Relaxed surfaces of ScIn3O6 (Ia-3)

Miller indices refer to the conventional cell with roughly a = 10.1 Å. A slab's termination, or an adsorbate's site, needn't be the most stable one. Unless it was free, the lattice is the bulk crystal's, which may come from another functional.

A (111) slab (48 In, 96 O and 16 Sc atoms), relaxed in r2SCAN:
160
Lattice="14.2724 0 0 7.1362 12.3603 0 0 0 25.7111" pbc="T T F"
O 14.344 1.941 7.478
O 8.782 11.328 7.478
O 19.692 11.451 7.478
O 3.648 1.823 7.797
O 10.87 2.248 7.797
O 6.891 8.289 7.797
O 6.948 2.085 7.912
O 8.993 4.975 7.912
O 5.468 5.301 7.912
O 12.306 4.971 8.021
O 18.087 8.172 8.021
O 12.425 11.578 8.021
Sc 0 0 8.222
In 8.924 2.862 8.269
In 5.153 3.201 8.269
In 7.332 6.298 8.269
In 11.034 0.199 8.428
In 1.792 2.705 8.428
In 8.583 9.456 8.428
In 12.762 2.947 8.541
In 19.611 9.578 8.541
In 10.444 12.195 8.541
Sc 7.044 0.102 8.565
Sc 10.662 6.049 8.565
Sc 3.703 6.209 8.565
In 13.949 5.999 8.781
O 15.822 6.916 8.809
O 12.351 7.56 8.809
In 16.375 9.081 8.781
In 12.493 9.64 8.781
O 14.644 10.244 8.809
O 9.017 0.657 9.017
O 3.197 4.223 9.017
O 9.195 7.48 9.017
O 14.61 3.996 9.352
O 10.428 10.07 9.352
O 17.779 10.655 9.352
O 1.619 0.873 9.53
O 12.707 0.965 9.53
O 7.083 10.522 9.53
O 5.543 3.149 10.357
O 8.774 3.225 10.357
O 7.092 5.986 10.357
O 6.807 0.112 10.577
O 10.772 5.839 10.577
O 3.829 6.409 10.577
O 12.354 3.422 10.852
O 13.958 6.226 10.924
O 16.174 8.975 10.924
O 19.404 8.988 10.852
O 12.685 9.519 10.924
O 11.059 12.311 10.852
In 8.693 1.167 11.169
In 3.801 4.249 11.169
In 8.915 6.944 11.169
In 16.028 6.893 11.212
In 12.228 7.393 11.212
In 14.561 10.434 11.212
Sc 7.136 4.12 11.386
Sc 14.243 4.08 11.411
Sc 10.684 10.345 11.411
Sc 17.889 10.295 11.411
In 2.036 0.843 11.579
In 5.333 1.315 11.603
In 12.524 1.342 11.579
In 10.467 3.961 11.603
In 5.609 7.084 11.603
In 6.848 10.176 11.579
O 14.594 2.075 11.918
O 8.772 11.045 11.918
O 19.451 11.601 11.918
O 16.188 4.866 11.954
O 10.392 8.268 11.954
O 16.237 11.587 11.954
O 10.419 1.842 12.188
O 3.521 2.416 12.188
O 7.468 8.103 12.188
O 7.172 2.232 12.406
O 5.483 5.033 12.406
O 8.753 5.095 12.406
O 12.656 7.265 13.306
O 15.925 7.327 13.306
O 14.237 10.128 13.306
O 13.941 4.258 13.523
O 17.887 9.944 13.523
O 10.989 10.519 13.523
O 1.957 0.759 13.793
O 5.172 0.773 13.757
O 12.637 1.316 13.793
O 11.017 4.092 13.757
O 5.22 7.495 13.757
O 6.815 10.286 13.793
In 14.56 2.185 14.132
In 15.8 5.276 14.109
In 10.941 8.4 14.109
In 8.884 11.019 14.132
In 16.076 11.045 14.109
In 19.373 11.517 14.132
Sc 10.724 2.015 14.301
Sc 3.519 2.065 14.301
Sc 14.272 8.24 14.325
Sc 7.165 8.28 14.301
In 6.848 1.926 14.499
In 9.181 4.967 14.499
In 12.494 5.416 14.542
In 5.38 5.467 14.499
In 17.608 8.112 14.542
In 12.716 11.193 14.542
O 8.724 2.841 14.787
O 5.235 3.385 14.787
O 7.45 6.134 14.787
O 10.349 0.05 14.859
O 2.005 3.373 14.859
O 9.055 8.938 14.859
O 17.579 5.951 15.134
O 10.637 6.521 15.134
O 14.602 12.249 15.134
O 14.316 6.375 15.354
O 12.635 9.135 15.354
O 15.866 9.211 15.354
O 14.326 1.838 16.181
O 8.702 11.395 16.181
O 19.79 11.487 16.181
O 3.629 1.705 16.36
O 10.981 2.291 16.36
O 6.798 8.364 16.36
O 12.213 4.88 16.694
O 18.212 8.137 16.694
O 12.392 11.704 16.694
O 6.764 2.116 16.902
In 8.915 2.72 16.93
In 5.034 3.279 16.93
O 9.058 4.8 16.902
O 5.587 5.444 16.902
In 7.459 6.361 16.93
Sc 17.706 6.151 17.146
Sc 10.746 6.311 17.146
Sc 14.365 12.258 17.146
In 10.965 0.166 17.17
In 1.797 2.782 17.17
In 8.647 9.413 17.17
In 12.826 2.904 17.283
In 19.617 9.656 17.283
In 10.374 12.161 17.283
In 14.077 6.063 17.442
In 16.256 9.16 17.442
In 12.484 9.498 17.442
Sc 0 0 17.489
O 8.984 0.782 17.691
O 3.322 4.189 17.691
O 9.103 7.389 17.691
O 15.941 7.059 17.799
O 12.416 7.386 17.799
O 14.461 10.275 17.799
O 14.518 4.071 17.914
O 10.539 10.112 17.914
O 17.76 10.537 17.914
O 1.717 0.909 18.233
O 12.627 1.033 18.233
O 7.065 10.419 18.233
